Relaxed structures: Fm-3m ZrC(100) on I-42m V3S(110)

8 cells of ZrC(100) on 3 of V3S(110), with [010] along [1-13]; the film is strained by +1.9% and −0.3% in the plane and −0.2% along its normal. The learned potential PET-MAD placed the film on the substrate, for up to three pairs of terminations. DFT then relaxed up to 6 Å on each side of the interface, with the rest of the substrate held and the rest of the film rigid, and the same atoms of each slab alone.

The interface (40 C, 24 S, 72 V and 40 Zr atoms), relaxed in r2SCAN+rVV10:
176
Lattice="6.7818 6.6343 0 -6.7818 6.6343 0 0 0 35.84" pbc="T T F"
V -3.554 6.63 6.502
V 0.967 6.63 6.502
V 5.488 6.63 6.502
S 0.061 1.863 6.634
S -2.196 4.764 6.63
S 2.325 4.764 6.63
S -2.2 8.497 6.634
S 2.321 8.497 6.634
S 0.064 11.399 6.63
V -2.222 2.426 6.802
V 2.299 2.426 6.802
V 0.041 4.202 6.807
V 0.038 9.06 6.802
V -2.219 10.836 6.807
V 2.302 10.836 6.807
V -5.602 6.63 7.598
V -1.081 6.63 7.598
V 3.44 6.63 7.598
V -1.141 1.239 8.842
V -3.401 5.39 8.843
V 1.12 5.39 8.843
V -3.402 7.873 8.842
V 1.119 7.873 8.842
V -1.14 12.025 8.843
V 1.056 2.585 8.852
V -1.206 4.04 8.858
V 3.315 4.04 8.858
V -1.205 9.22 8.852
V 3.316 9.22 8.852
V 1.054 10.674 8.858
V -5.555 6.633 10.072
V -1.034 6.633 10.072
V 3.487 6.633 10.072
S 0.015 1.897 10.79
S -2.244 4.738 10.796
S 2.277 4.738 10.796
S -2.246 8.531 10.79
S 2.276 8.531 10.79
S 0.016 11.373 10.796
V -2.261 2.373 11.198
V 2.261 2.373 11.198
V 0 4.261 11.198
V 0 9.007 11.198
V -2.261 10.896 11.198
V 2.261 10.896 11.198
V -3.354 6.634 11.482
V 1.167 6.634 11.482
V 5.689 6.634 11.482
V -5.614 6.634 12.804
V -1.093 6.634 12.804
V 3.428 6.634 12.804
V 0.003 2.382 13.109
V -2.254 4.274 13.11
V 2.276 4.261 13.111
V -2.252 8.995 13.106
V 2.278 9.009 13.11
V 0.001 10.888 13.111
S -4.517 4.729 13.539
S 4.533 4.716 13.549
S -4.515 8.539 13.533
S 4.537 8.55 13.542
S 0.016 4.729 13.558
S 0.019 8.538 13.552
V 5.712 6.635 14.245
V -3.348 6.637 14.26
V 1.206 6.635 14.283
V 1.044 1.246 15.432
V -1.16 2.69 15.45
V -1.197 7.829 15.447
V 1.045 12.034 15.437
V -3.419 4.031 15.467
V 1.112 4.013 15.472
V 3.35 5.417 15.456
V -1.196 5.451 15.451
V 3.352 7.862 15.453
V -3.42 9.257 15.454
V 1.117 9.261 15.462
V -1.154 10.586 15.454
V 5.751 6.646 16.69
V -3.345 6.648 16.777
V 1.277 6.641 16.838
S 4.702 4.749 17.432
S -4.618 4.824 17.403
S 0.001 4.804 17.369
S -4.618 8.477 17.39
S 0.003 8.482 17.359
S 4.692 8.54 17.431
V 2.473 4.15 17.692
V 2.458 9.14 17.683
V -2.369 4.229 17.766
V -2.368 9.056 17.765
V -1.223 6.647 18.017
V 0.124 2.705 18.055
V 3.413 6.644 18.083
V -6.025 6.653 18.131
V 0.131 10.567 18.075
C -3.241 3.339 19.904
C -3.244 9.959 19.9
C -6.55 6.648 20.015
C 3.472 6.649 20.048
Zr -1.595 1.654 20.114
C 0.146 3.229 20.072
C 0.048 6.649 20.101
C -3.076 6.651 20.118
C 0.148 10.068 20.07
Zr -1.598 11.644 20.113
Zr -4.792 4.988 20.164
Zr 1.732 5.007 20.157
Zr -4.796 8.313 20.16
Zr 1.737 8.291 20.156
Zr -1.505 4.948 20.289
Zr -1.504 8.35 20.288
C -1.554 1.659 22.397
Zr 0.158 3.285 22.437
C -4.91 4.995 22.416
C 1.842 4.988 22.401
Zr -6.618 6.65 22.419
Zr 3.538 6.649 22.433
C -4.91 8.305 22.416
C 1.842 8.311 22.401
Zr 0.158 10.013 22.439
C -1.554 11.64 22.396
Zr -3.24 3.311 22.468
C -1.547 4.967 22.473
Zr -3.22 6.65 22.479
Zr 0.157 6.65 22.487
C -1.547 8.333 22.473
Zr -3.24 9.989 22.468
Zr -1.54 1.674 24.779
C -3.236 3.333 24.779
C 0.155 3.333 24.779
Zr -4.931 4.991 24.779
Zr -1.54 4.991 24.779
Zr 1.851 4.991 24.779
C -6.627 6.65 24.779
C -3.236 6.65 24.779
C 0.155 6.65 24.779
C 3.546 6.65 24.779
Zr -4.931 8.308 24.779
Zr -1.54 8.308 24.779
Zr 1.851 8.308 24.779
C -3.236 9.967 24.779
C 0.155 9.967 24.779
Zr -1.54 11.625 24.779
C -1.544 1.672 27.128
Zr -3.237 3.334 27.092
Zr 0.154 3.334 27.092
C -4.934 4.989 27.128
C -1.544 4.989 27.128
C 1.847 4.989 27.128
Zr -6.628 6.651 27.092
Zr -3.237 6.651 27.092
Zr 0.154 6.651 27.092
Zr 3.545 6.651 27.092
C -4.934 8.306 27.128
C -1.544 8.306 27.128
C 1.847 8.306 27.128
Zr -3.237 9.968 27.092
Zr 0.154 9.968 27.092
C -1.544 11.623 27.128
Zr -1.543 1.673 29.375
C -3.237 3.329 29.448
C 0.154 3.329 29.448
Zr -4.934 4.99 29.375
Zr -1.543 4.99 29.375
Zr 1.848 4.99 29.375
C -6.628 6.646 29.448
C -3.237 6.646 29.448
C 0.154 6.646 29.448
C 3.545 6.646 29.448
Zr -4.934 8.308 29.375
Zr -1.543 8.308 29.375
Zr 1.848 8.308 29.375
C -3.237 9.963 29.448
C 0.154 9.963 29.448
Zr -1.543 11.625 29.375

The strained slab of Fm-3m ZrC(100) alone (40 C and 40 Zr atoms), relaxed in r2SCAN+rVV10:
80
Lattice="6.7818 6.6343 0 -6.7818 6.6343 0 0 0 22.4" pbc="T T F"
C -3.242 3.34 6.545
C 0.149 3.34 6.545
C -6.633 6.657 6.545
C -3.242 6.657 6.545
C 0.149 6.657 6.545
C 3.539 6.657 6.545
C -3.242 9.975 6.545
C 0.149 9.975 6.545
Zr -1.547 1.684 6.602
Zr -4.938 5.001 6.602
Zr -1.547 5.001 6.602
Zr 1.844 5.001 6.602
Zr -4.938 8.318 6.602
Zr -1.547 8.318 6.602
Zr 1.844 8.318 6.602
Zr -1.547 11.635 6.602
C -1.547 1.683 8.839
C -4.938 5 8.839
C -1.547 5 8.839
C 1.844 5 8.839
C -4.938 8.317 8.839
C -1.547 8.317 8.839
C 1.844 8.317 8.839
C -1.547 11.634 8.839
Zr -3.242 3.342 8.874
Zr 0.149 3.342 8.874
Zr -6.633 6.66 8.874
Zr -3.242 6.66 8.874
Zr 0.149 6.66 8.874
Zr 3.539 6.66 8.874
Zr -3.242 9.977 8.874
Zr 0.149 9.977 8.874
Zr -1.548 1.684 11.201
C -3.243 3.342 11.201
C 0.148 3.342 11.201
Zr -4.938 5.001 11.201
Zr -1.548 5.001 11.201
Zr 1.843 5.001 11.201
C -6.634 6.66 11.201
C -3.243 6.66 11.201
C 0.148 6.66 11.201
C 3.539 6.66 11.201
Zr -4.939 8.318 11.201
Zr -1.548 8.318 11.201
Zr 1.843 8.318 11.201
C -3.243 9.977 11.201
C 0.148 9.977 11.201
Zr -1.548 11.635 11.201
Zr -3.244 3.344 13.515
Zr 0.147 3.344 13.515
Zr -6.635 6.661 13.515
Zr -3.244 6.661 13.515
Zr 0.147 6.661 13.515
Zr 3.538 6.661 13.515
Zr -3.244 9.978 13.515
Zr 0.147 9.978 13.515
C -1.551 1.682 13.551
C -4.942 4.999 13.551
C -1.551 4.999 13.551
C 1.84 4.999 13.551
C -4.942 8.316 13.551
C -1.551 8.316 13.551
C 1.84 8.316 13.551
C -1.551 11.633 13.551
Zr -1.55 1.683 15.798
Zr -4.941 5 15.798
Zr -1.55 5 15.798
Zr 1.84 5 15.798
Zr -4.941 8.317 15.798
Zr -1.551 8.317 15.798
Zr 1.84 8.317 15.798
Zr -1.55 11.634 15.798
C -3.244 3.339 15.87
C 0.147 3.339 15.87
C -6.635 6.656 15.87
C -3.244 6.656 15.87
C 0.147 6.656 15.87
C 3.537 6.656 15.87
C -3.244 9.973 15.87
C 0.147 9.973 15.87
